Relaxed point defects in BaCuScSe3 (Cmcm)

Each is one defect in a periodic cell, named by the atoms that it adds and removes. Nearby atoms may have rearranged, and its site needn't be the most stable one. Unless it was free, the lattice is the bulk crystal's, which may come from another functional.

Cu in place of one Ba atom (Ba9Cu11Sc10Se30, charge -1), loosely relaxed in r2SCAN:
60
Lattice="0 0 10.2473 -10.152 -6.9641 0 10.152 -6.9641 0" pbc="T T T"
Sc -0.002 -13.896 0.039
Sc -6.081 -6.933 0.001
Sc -2.075 -7.001 0.063
Sc 2.073 -7.001 0.06
Cu 0.001 -2.973 0.244
Se 0.001 -8.796 0.541
Se -4.113 -8.777 0.566
Se 4.115 -8.776 0.568
Se -2.015 -1.779 0.561
Se 2.016 -1.778 0.558
Se 0 -12.987 2.58
Ba -2.087 -10.49 2.581
Ba 2.084 -10.491 2.581
Cu 0.001 -7.513 2.58
Cu -8.135 -7.407 2.591
Cu -3.982 -7.419 2.578
Cu 3.985 -7.419 2.58
Cu 8.135 -7.406 2.591
Se -6.062 -6.052 2.567
Se -1.958 -6.084 2.572
Se 1.959 -6.086 2.571
Se 6.062 -6.052 2.564
Ba -3.852 -3.546 2.62
Ba 3.859 -3.546 2.618
Se -4.092 -8.773 4.592
Se 0 -8.821 4.609
Se 4.091 -8.775 4.594
Se -2.014 -1.754 4.61
Se 2.014 -1.754 4.61
Sc -6.127 -6.983 5.122
Sc -2.013 -6.979 5.114
Sc 2.014 -6.978 5.113
Sc 6.128 -6.981 5.117
Sc 0 -0.026 5.12
Se 0.001 -5.189 5.632
Se -2.031 -12.118 5.682
Se 2.034 -12.119 5.683
Se -4.06 -5.185 5.674
Se 4.065 -5.186 5.672
Cu 0 -6.47 7.637
Ba -2.003 -3.454 7.598
Ba 2.003 -3.456 7.595
Ba -4.049 -10.396 7.686
Ba -0.001 -10.411 7.699
Ba 4.052 -10.398 7.687
Se -6.092 -7.861 7.703
Se -2.024 -7.867 7.713
Se 2.027 -7.868 7.712
Se 6.092 -7.861 7.701
Cu -8.119 -6.492 7.708
Cu -4.05 -6.504 7.707
Cu 4.051 -6.504 7.705
Cu 8.115 -6.49 7.707
Se -0.001 -0.894 7.72
Se -2.044 -12.108 9.722
Se 2.041 -12.11 9.724
Se -4.05 -5.156 9.72
Se -0.003 -5.204 9.73
Se 4.047 -5.157 9.719
Sc 6.082 -6.934 10.244

Cu in place of one Sc atom (Ba10Cu11Sc9Se30, charge -2), loosely relaxed in r2SCAN:
60
Lattice="0 0 10.2473 -10.152 -6.9641 0 10.152 -6.9641 0" pbc="T T T"
Sc -6.104 -6.967 0.008
Sc -2.026 -6.965 0.003
Se -2.256 -1.945 0.535
Se -3.982 -8.752 0.56
Se 0.014 -8.761 0.557
Se 4.025 -8.739 0.557
Se 2.25 -1.875 0.563
Ba 0.041 -3.35 2.401
Se 0.024 -13.136 2.495
Ba 2.003 -10.587 2.495
Cu -8.045 -7.454 2.545
Cu 8.101 -7.439 2.511
Ba -1.97 -10.557 2.567
Cu -3.966 -7.394 2.553
Cu 0.026 -7.439 2.585
Cu 4.016 -7.407 2.569
Se -6.042 -6.069 2.586
Se 6.082 -6.071 2.569
Se -1.964 -6.009 2.571
Se 2.014 -6.013 2.563
Ba -4.069 -3.533 2.616
Ba 4.104 -3.502 2.581
Se 0.025 -8.782 4.589
Se 4.042 -8.76 4.574
Se -4.01 -8.744 4.568
Se -2.032 -1.792 4.58
Se 2.057 -1.801 4.607
Sc -10.127 -6.959 5.111
Sc -6.085 -6.96 5.134
Sc -1.976 -6.959 5.128
Sc 2.018 -6.964 5.12
Sc 6.09 -6.965 5.115
Se -2.027 -12.13 5.659
Se 2.062 -12.116 5.651
Se -4.009 -5.175 5.682
Se 4.044 -5.17 5.669
Se 0.028 -5.137 5.661
Ba -4.088 -10.386 7.617
Ba 4.134 -10.424 7.689
Se -6.037 -7.862 7.674
Se -1.963 -7.918 7.681
Se 2.013 -7.912 7.679
Se 6.081 -7.852 7.663
Cu -8.032 -6.474 7.697
Cu -3.963 -6.53 7.693
Cu 0.027 -6.485 7.662
Cu 4.015 -6.518 7.679
Cu 8.088 -6.478 7.713
Ba -1.986 -3.363 7.689
Ba 2.023 -3.333 7.746
Se 0.031 -0.785 7.764
Ba 0.029 -10.575 7.855
Se 2.244 -12.06 9.692
Se -2.257 -11.975 9.709
Se -3.983 -5.184 9.695
Se 0.014 -5.161 9.688
Se 4.02 -5.182 9.686
Cu 9.113 -6.99 10.135
Sc 2.036 -6.962 10.245
Sc 6.066 -6.96 10.24

Cu in place of one Sc atom (Ba10Cu11Sc9Se30, charge -1, atomic moments summing to 0.8 μB), loosely relaxed in r2SCAN:
60
Lattice="0 0 10.2473 -10.152 -6.9641 0 10.152 -6.9641 0" pbc="T T T"
Sc -6.118 -6.957 0.022
Sc -2.03 -6.961 0.01
Sc 2.035 -6.957 0.004
Sc 6.038 -6.963 0.001
Se -3.992 -8.76 0.567
Se 0.023 -8.753 0.564
Se 4.038 -8.748 0.56
Se -2.229 -1.933 0.562
Se 2.217 -1.867 0.584
Se 0.028 -13.09 2.542
Ba 2.032 -10.553 2.523
Cu 8.166 -7.419 2.469
Ba 0.044 -3.39 2.451
Ba -1.988 -10.522 2.56
Cu -8.094 -7.449 2.557
Cu -3.978 -7.391 2.559
Cu 0.032 -7.428 2.592
Cu 4.05 -7.411 2.566
Se -6.061 -6.08 2.605
Se 6.106 -6.067 2.555
Se -1.969 -6.014 2.579
Se 2.034 -6.022 2.569
Ba -4.082 -3.543 2.631
Ba 4.112 -3.5 2.582
Se 0.029 -8.774 4.596
Se 4.051 -8.754 4.579
Se -4.017 -8.742 4.579
Se -2.028 -1.774 4.565
Se 2.051 -1.793 4.625
Sc 0.023 -13.892 5.089
Sc -1.981 -6.963 5.134
Sc 2.027 -6.958 5.129
Sc 6.086 -6.956 5.113
Sc -6.078 -6.961 5.15
Se -2.029 -12.098 5.644
Se 2.067 -12.121 5.677
Se -4.015 -5.174 5.697
Se 4.057 -5.161 5.671
Se 0.027 -5.14 5.668
Ba -4.087 -10.382 7.642
Cu 8.044 -6.469 7.609
Ba 4.095 -10.425 7.705
Se -6.052 -7.857 7.695
Se -1.968 -7.91 7.692
Se 2.023 -7.892 7.688
Se 6.078 -7.868 7.659
Cu -8.053 -6.474 7.74
Cu -3.979 -6.536 7.711
Cu 0.022 -6.483 7.676
Cu 4.039 -6.509 7.682
Ba -1.994 -3.404 7.676
Se 0.03 -0.807 7.726
Ba 0.053 -10.541 7.835
Ba 2.041 -3.373 7.752
Se 2.228 -12.056 9.708
Se -2.205 -12.036 9.691
Se -3.997 -5.178 9.706
Se 0.01 -5.158 9.7
Se 4.039 -5.168 9.69
Cu 9.106 -7.146 9.818

Sc in place of one Se atom (Ba10Cu10Sc11Se29, charge +1, atomic moments summing to 1.3 μB), loosely relaxed in r2SCAN:
60
Lattice="0 0 10.2473 -10.152 -6.9641 0 10.152 -6.9641 0" pbc="T T T"
Sc -0.002 -13.772 0.006
Sc -6.002 -6.984 0.079
Sc 6.024 -6.962 0.07
Sc -2.078 -6.835 0.105
Sc 2.084 -6.841 0.103
Se -2.016 -1.677 0.539
Se 2.023 -1.673 0.538
Se -4.086 -8.739 0.603
Se 4.102 -8.731 0.596
Cu 0.003 -7.834 1.838
Ba 0.005 -3.5 2.531
Se 0.002 -12.989 2.603
Ba -2.094 -10.479 2.618
Ba 2.1 -10.47 2.597
Cu -8.107 -7.393 2.606
Cu -4.039 -7.416 2.636
Cu 4.041 -7.418 2.632
Cu 8.11 -7.394 2.605
Se -1.963 -6.119 2.642
Se 1.968 -6.118 2.641
Se -6.062 -6.046 2.598
Se 6.064 -6.047 2.599
Ba -4.039 -3.534 2.582
Ba 4.032 -3.539 2.578
Se 0 -8.659 4.344
Se -4.041 -8.795 4.647
Se 4.035 -8.797 4.645
Se -2.036 -1.827 4.6
Se 2.042 -1.83 4.599
Sc -6.003 -7.014 5.145
Sc 6.008 -7.018 5.145
Sc 0.008 -0.097 5.084
Sc -2.006 -6.969 5.189
Sc 2.009 -6.973 5.187
Se -2.164 -12.233 5.588
Se 2.164 -12.235 5.588
Se -3.984 -5.218 5.76
Se 0.002 -5.207 5.763
Se 3.985 -5.218 5.755
Ba 0.008 -10.535 6.846
Ba -4.094 -10.402 7.702
Ba 4.086 -10.402 7.709
Se 6.091 -7.785 7.747
Ba -2.012 -3.371 7.74
Ba 2.016 -3.37 7.739
Se -0.002 -0.786 7.708
Se -6.099 -7.78 7.753
Cu 3.932 -6.55 7.781
Cu -3.942 -6.548 7.786
Cu 0 -6.515 7.793
Cu -8.134 -6.368 7.764
Cu 8.126 -6.375 7.753
Se -1.909 -8.024 7.878
Se 1.904 -8.029 7.88
Se -1.867 -11.817 9.68
Se 1.827 -11.791 9.672
Se -4.077 -5.111 9.736
Se 4.074 -5.113 9.733
Sc -0.03 -9.403 9.777
Se 0.002 -5.104 9.757

Sc in place of one Se atom (Ba10Cu10Sc11Se29, charge +3), loosely relaxed in r2SCAN:
60
Lattice="0 0 10.2473 -10.152 -6.9641 0 10.152 -6.9641 0" pbc="T T T"
Sc -0.002 -13.756 0.016
Sc -5.942 -7.075 0.105
Sc 5.948 -7.07 0.108
Sc -2.125 -6.769 0.088
Sc 2.129 -6.774 0.087
Se -2.026 -1.656 0.528
Se 2.03 -1.656 0.528
Se -4.021 -8.774 0.615
Se 4.027 -8.771 0.612
Cu 0.001 -7.871 1.768
Ba -0.008 -3.491 2.533
Se 0 -13.001 2.606
Cu -4.025 -7.452 2.645
Cu 4.023 -7.453 2.643
Cu -8.109 -7.399 2.606
Cu 8.107 -7.399 2.605
Se -1.926 -6.174 2.616
Se 1.927 -6.173 2.615
Se -6.035 -6.08 2.589
Se 6.034 -6.08 2.588
Ba -3.99 -3.56 2.613
Ba 3.997 -3.557 2.612
Ba -2.115 -10.547 2.681
Ba 2.117 -10.544 2.679
Se -0.001 -8.681 4.283
Se -2.039 -1.837 4.6
Se 2.039 -1.836 4.6
Se -4.03 -8.804 4.672
Se 4.032 -8.805 4.671
Sc -5.995 -7.034 5.144
Sc 0.003 -0.133 5.08
Sc -1.988 -6.978 5.173
Sc 1.989 -6.978 5.169
Sc 6.001 -7.034 5.15
Se -2.181 -12.257 5.596
Se 2.184 -12.26 5.601
Se 3.956 -5.253 5.748
Se -3.953 -5.253 5.751
Se 0.001 -5.224 5.76
Ba -0.006 -10.578 6.756
Ba -4.114 -10.415 7.688
Ba 4.124 -10.418 7.689
Ba -2.001 -3.342 7.718
Ba 1.999 -3.342 7.717
Se -0.001 -0.743 7.725
Se -6.099 -7.755 7.774
Se 6.098 -7.758 7.772
Cu -3.932 -6.56 7.784
Cu 3.934 -6.56 7.782
Cu 0.001 -6.518 7.789
Cu -8.137 -6.342 7.804
Cu 8.132 -6.343 7.794
Se -1.871 -8.058 7.94
Se 1.868 -8.064 7.94
Se -1.77 -11.665 9.659
Se 1.763 -11.657 9.664
Sc -0.001 -9.515 9.733
Se -4.061 -5.12 9.741
Se 4.064 -5.122 9.738
Se 0.002 -5.12 9.766

Sc in place of one Se atom (Ba10Cu10Sc11Se29, charge +5), loosely relaxed in r2SCAN:
60
Lattice="0 0 10.2473 -10.152 -6.9641 0 10.152 -6.9641 0" pbc="T T T"
Se -4.124 -8.779 0.514
Se -0.097 -8.756 0.521
Se 4.028 -8.764 0.517
Se 1.959 -1.851 0.507
Se -2.055 -1.838 0.511
Sc -8.374 -6.994 2.178
Ba 3.993 -3.885 2.35
Cu 8.01 -7.553 2.478
Cu -3.938 -7.488 2.499
Se 1.96 -6.216 2.538
Se 6.155 -6.1 2.513
Se -2.111 -6.025 2.544
Se -6.131 -5.88 2.541
Ba -0.026 -3.652 2.539
Ba -2.102 -10.406 2.567
Ba 2.006 -10.088 2.618
Cu -0.161 -7.441 2.562
Cu 4.113 -7.447 2.557
Ba -4.087 -3.431 2.597
Cu -6.113 -8.088 3.39
Se 1.899 -1.559 4.323
Se -1.945 -1.689 4.522
Se -4.197 -8.717 4.608
Se -0.118 -8.729 4.616
Se 4.06 -8.723 4.618
Sc -2.052 -6.904 5.107
Sc 1.976 -6.923 5.138
Sc 6.017 -6.923 5.105
Sc 10.005 -6.868 5.302
Sc -6.139 -6.602 5.446
Se -2.05 -12.066 5.609
Se -0.045 -5.128 5.632
Se 4.018 -5.122 5.591
Se 1.862 -12.028 5.734
Se -4.111 -5.039 5.694
Se 6.086 -7.838 7.634
Cu 4.046 -6.495 7.589
Cu 8.086 -6.442 7.62
Ba 2.001 -3.548 7.646
Se -0.041 -0.964 7.593
Ba -4.147 -10.382 7.653
Se -6.227 -7.795 7.731
Se -2.156 -7.777 7.654
Se 1.97 -7.816 7.66
Cu -0.081 -6.476 7.655
Cu -4.191 -6.408 7.703
Ba -2.08 -3.485 7.675
Ba -0.119 -10.253 7.757
Ba 4 -10.26 7.769
Cu -8.26 -6.421 7.808
Se 4.01 -5.197 9.632
Se -2.114 -12.145 9.697
Se -0.044 -5.154 9.691
Se -4.119 -5.108 9.73
Sc 9.827 -7.057 9.927
Se 1.742 -12.309 10.085
Sc 1.955 -6.959 10.194
Sc 5.98 -6.986 10.184
Sc -5.916 -6.936 10.189
Sc -2.033 -6.936 10.216

Sc in place of one Se atom (Ba10Cu10Sc11Se29, charge -1), loosely relaxed in r2SCAN:
60
Lattice="0 0 10.2473 -10.152 -6.9641 0 10.152 -6.9641 0" pbc="T T T"
Sc -6.087 -7.02 0.043
Sc 6.084 -7.015 0.032
Sc -2.035 -7.028 0.052
Sc 2.041 -7.036 0.052
Se 0.001 -8.966 0.629
Se -4.07 -8.795 0.596
Se 4.078 -8.8 0.594
Se -2.049 -1.854 0.585
Se 2.071 -1.885 0.552
Sc -0.013 -11.946 1.255
Cu -8.829 -7.189 2.389
Cu 8.896 -7.181 2.413
Se -6.175 -6.083 2.549
Se 6.159 -6.072 2.541
Cu -0.002 -7.49 2.562
Cu -4.13 -7.393 2.601
Cu 4.125 -7.394 2.6
Se -2.024 -6.115 2.598
Se 2.023 -6.118 2.595
Ba -4.077 -3.555 2.584
Ba 4.076 -3.551 2.584
Ba 0.012 -3.549 2.578
Ba 2.171 -10.382 2.837
Ba -2.168 -10.371 2.853
Se -2.008 -1.691 4.416
Se 2.02 -1.694 4.422
Se 4.118 -8.72 4.648
Se -4.115 -8.712 4.656
Se 0.007 -8.723 4.66
Sc -0.001 -13.862 4.93
Sc -6.114 -6.941 5.105
Sc 6.118 -6.932 5.078
Sc -2.039 -6.942 5.181
Sc 2.036 -6.941 5.18
Se -2.024 -12.101 5.684
Se 2.028 -12.106 5.681
Se 0.006 -5.156 5.716
Se -4.066 -5.141 5.702
Se 4.07 -5.14 5.685
Se 0.007 -0.994 7.46
Ba 0.005 -10.403 7.617
Ba -4.092 -10.426 7.731
Se -6.121 -7.868 7.692
Se -2.045 -7.887 7.727
Se 2.044 -7.891 7.725
Se 6.114 -7.875 7.673
Cu -8.175 -6.559 7.659
Cu 8.178 -6.571 7.661
Cu -4.08 -6.521 7.702
Cu 0 -6.54 7.72
Cu 4.074 -6.521 7.683
Ba -2.032 -3.494 7.725
Ba 2.054 -3.494 7.728
Ba 4.082 -10.436 7.752
Se -2.008 -12.145 9.675
Se 1.985 -12.146 9.691
Se -4.056 -5.212 9.741
Se 4.064 -5.22 9.729
Se 0.006 -5.245 9.759
Sc 0.002 -0.324 10.023

Sc in place of one Se atom (Ba10Cu10Sc11Se29, charge +2, atomic moments summing to 0.7 μB), loosely relaxed in r2SCAN:
60
Lattice="0 0 10.2473 -10.152 -6.9641 0 10.152 -6.9641 0" pbc="T T T"
Sc -0.002 -13.804 0.021
Sc -5.97 -7.032 0.094
Sc 5.987 -7.015 0.09
Sc -2.079 -6.791 0.073
Sc 2.088 -6.799 0.07
Se -2.033 -1.684 0.541
Se 2.039 -1.682 0.541
Se -4.03 -8.757 0.607
Se 4.043 -8.75 0.598
Cu 0 -7.8 1.791
Ba 0.008 -3.507 2.543
Se 0.002 -13.002 2.605
Cu -8.107 -7.399 2.606
Cu -4.043 -7.439 2.639
Cu 4.042 -7.44 2.635
Cu 8.108 -7.399 2.605
Se -6.051 -6.065 2.592
Se -1.954 -6.145 2.62
Se 1.954 -6.149 2.617
Se 6.053 -6.064 2.594
Ba -4.032 -3.551 2.601
Ba 4.023 -3.555 2.597
Ba -2.101 -10.519 2.687
Ba 2.106 -10.517 2.676
Se 0.001 -8.655 4.308
Se -2.039 -1.83 4.601
Se 2.043 -1.831 4.601
Se -4.037 -8.799 4.659
Se 4.035 -8.803 4.656
Sc -6.004 -7.024 5.148
Sc 0.007 -0.111 5.088
Sc -2.002 -6.97 5.187
Sc 2.005 -6.973 5.183
Sc 6.007 -7.028 5.15
Se -2.162 -12.247 5.597
Se 2.165 -12.246 5.601
Se 0.002 -5.213 5.75
Se 3.98 -5.229 5.744
Se -3.978 -5.23 5.753
Ba 0.006 -10.497 6.798
Ba -4.094 -10.405 7.692
Ba 4.089 -10.405 7.696
Ba -2.012 -3.362 7.72
Ba 2.016 -3.36 7.72
Se -0.001 -0.787 7.719
Se -6.095 -7.767 7.765
Se 6.091 -7.773 7.76
Cu -3.921 -6.56 7.778
Cu 3.922 -6.557 7.772
Cu 0.001 -6.516 7.779
Cu -8.147 -6.374 7.773
Cu 8.139 -6.38 7.761
Se -1.898 -8.031 7.907
Se 1.901 -8.031 7.903
Se -1.846 -11.806 9.684
Se 1.816 -11.783 9.682
Se -4.061 -5.119 9.733
Se 0.003 -5.098 9.744
Se 4.061 -5.119 9.728
Sc -0.018 -9.662 9.874

Sc in place of one Se atom (Ba10Cu10Sc11Se29, charge +4, atomic moments summing to 0.4 μB), loosely relaxed in r2SCAN:
60
Lattice="0 0 10.2473 -10.152 -6.9641 0 10.152 -6.9641 0" pbc="T T T"
Se -4.138 -8.774 0.517
Se 4.012 -8.753 0.511
Se -0.11 -8.749 0.513
Se -2.051 -1.794 0.532
Se 1.969 -1.809 0.551
Sc -8.486 -7.017 2.318
Ba 4.052 -3.921 2.368
Cu -3.935 -7.484 2.49
Cu 8.49 -7.427 2.492
Se 1.962 -6.208 2.532
Se 6.235 -6.191 2.519
Se -2.12 -6.006 2.544
Ba -0.025 -3.64 2.533
Ba -2.067 -10.484 2.554
Ba 1.977 -10.127 2.587
Cu 4.121 -7.453 2.562
Cu -0.17 -7.435 2.554
Se -6.188 -5.86 2.55
Ba -4.077 -3.384 2.578
Cu -6.113 -8.084 3.371
Se 1.951 -1.636 4.393
Se -1.984 -1.711 4.517
Se -4.181 -8.73 4.582
Se -0.128 -8.731 4.601
Se 4.025 -8.737 4.615
Sc -2.071 -6.906 5.099
Sc 1.959 -6.934 5.128
Sc 5.999 -6.938 5.108
Sc 9.95 -6.88 5.246
Sc -6.15 -6.612 5.435
Se -2.098 -12.067 5.63
Se -0.056 -5.13 5.63
Se 4.003 -5.134 5.595
Se 1.849 -12.045 5.687
Se -4.119 -5.043 5.697
Ba -4.169 -10.376 7.647
Se 6.069 -7.858 7.639
Cu 4.034 -6.506 7.593
Cu 8.074 -6.452 7.636
Ba 1.988 -3.517 7.646
Se -0.059 -0.93 7.608
Ba -0.117 -10.281 7.738
Se -6.224 -7.802 7.727
Se -2.158 -7.784 7.652
Se 1.959 -7.826 7.655
Cu -0.084 -6.476 7.651
Cu -4.194 -6.41 7.708
Ba -2.087 -3.46 7.686
Ba 3.975 -10.296 7.785
Cu -8.261 -6.417 7.768
Se 4 -5.194 9.629
Se -2.133 -12.115 9.679
Se -0.054 -5.155 9.688
Se -4.132 -5.114 9.737
Se 1.808 -12.257 9.98
Sc 9.862 -6.996 9.992
Sc 1.944 -6.956 10.189
Sc 5.992 -6.979 10.185
Sc -5.99 -6.925 10.205
Sc -2.066 -6.938 10.218

Sc in place of one Ba atom (Ba9Cu10Sc11Se30, charge +1), relaxed in r2SCAN:
60
Lattice="0 0 10.2473 -10.152 -6.9641 0 10.152 -6.9641 0" pbc="T T T"
Sc -1.994 -7.012 0.03
Sc 1.996 -7.013 0.029
Se 0.002 -8.855 0.53
Se -4.111 -8.804 0.547
Se 4.114 -8.805 0.549
Se -1.88 -1.836 0.603
Se 1.894 -1.821 0.611
Cu 7.883 -7.379 2.537
Se 0.002 -13.151 2.559
Ba -2.08 -10.495 2.556
Ba 2.079 -10.493 2.556
Cu 0.002 -7.54 2.557
Cu -7.879 -7.38 2.571
Cu -3.956 -7.447 2.556
Cu 3.96 -7.449 2.556
Se -1.941 -6.092 2.557
Se 1.944 -6.094 2.556
Se -5.994 -6.033 2.558
Se 5.997 -6.035 2.553
Ba -3.916 -3.579 2.558
Ba 3.923 -3.581 2.556
Sc 0.001 -1.987 2.553
Se -1.894 -1.822 4.502
Se 1.887 -1.836 4.509
Se 0.001 -8.855 4.584
Se -4.111 -8.802 4.566
Se 4.111 -8.803 4.567
Sc -6.017 -6.969 5.127
Sc -1.992 -7.012 5.087
Sc 1.995 -7.01 5.087
Sc 6.016 -6.967 5.121
Sc -0.001 -13.82 5.261
Se 0.002 -5.235 5.648
Se -2.048 -12.145 5.664
Se 2.05 -12.147 5.662
Se -4.053 -5.206 5.664
Se 4.058 -5.204 5.661
Ba -4.084 -10.4 7.681
Ba 0.007 -10.351 7.682
Ba 4.073 -10.399 7.682
Se -6.151 -7.912 7.68
Se -2.059 -7.892 7.681
Se 2.06 -7.892 7.681
Se 6.152 -7.913 7.676
Cu -8.166 -6.51 7.681
Cu -4.125 -6.545 7.683
Cu 0 -6.53 7.683
Cu 4.125 -6.545 7.677
Cu 8.166 -6.51 7.681
Ba -2.006 -3.581 7.68
Ba 2.015 -3.584 7.68
Se 0.001 -0.967 7.681
Se -2.049 -12.147 9.699
Se 2.049 -12.146 9.699
Se -4.056 -5.203 9.7
Se 0 -5.234 9.717
Se 4.057 -5.208 9.699
Sc 0.004 -13.82 10.104
Sc -6.017 -6.968 10.235
Sc 6.021 -6.971 10.23

Sc in place of one Cu atom (Ba10Cu9Sc11Se30, charge +2), loosely relaxed in r2SCAN:
60
Lattice="0 0 10.2473 -10.152 -6.9641 0 10.152 -6.9641 0" pbc="T T T"
Se -4.047 -8.77 0.516
Se 0.001 -8.777 0.538
Se 4.054 -8.767 0.516
Se -2.032 -1.798 0.528
Se 2.033 -1.797 0.53
Se 0.001 -13.06 2.56
Ba -2.053 -10.604 2.56
Ba 2.052 -10.605 2.561
Cu -4.07 -7.501 2.559
Cu 4.073 -7.5 2.562
Cu -8.091 -7.424 2.561
Cu 8.092 -7.424 2.559
Sc 0.001 -7.291 2.559
Se -6.053 -6.089 2.562
Se 6.054 -6.089 2.557
Se -2.142 -5.995 2.56
Se 2.143 -5.995 2.56
Ba -4.09 -3.437 2.563
Ba -0.01 -3.352 2.562
Ba 4.107 -3.436 2.559
Se -4.05 -8.769 4.606
Se 0.002 -8.778 4.581
Se 4.05 -8.769 4.604
Se -2.034 -1.798 4.591
Se 2.033 -1.796 4.593
Sc -0.001 -13.921 5.134
Sc -6.124 -6.98 5.129
Sc 6.13 -6.979 5.125
Sc -2.169 -6.931 5.232
Sc 2.165 -6.93 5.231
Se 0.001 -5.232 5.62
Se -2.027 -12.133 5.658
Se 2.032 -12.134 5.66
Se -4.074 -5.156 5.674
Se 4.08 -5.158 5.672
Ba -0.011 -10.49 7.685
Ba -4.041 -10.429 7.683
Ba 4.062 -10.43 7.686
Se -6.081 -7.872 7.687
Se -2.022 -7.901 7.683
Se 2.024 -7.902 7.683
Se 6.083 -7.87 7.68
Cu -8.102 -6.507 7.685
Cu -4.031 -6.497 7.684
Cu 0 -6.503 7.685
Cu 4.032 -6.498 7.682
Cu 8.103 -6.505 7.683
Ba -1.995 -3.41 7.688
Ba 1.991 -3.414 7.68
Se 0.001 -0.886 7.684
Se -2.031 -12.131 9.708
Se 2.03 -12.134 9.71
Se -4.076 -5.159 9.697
Se -0.002 -5.235 9.749
Se 4.079 -5.156 9.693
Sc -2.165 -6.932 10.134
Sc 2.171 -6.93 10.135
Sc -0.002 -13.919 10.233
Sc -6.125 -6.98 10.242
Sc 6.129 -6.98 10.238
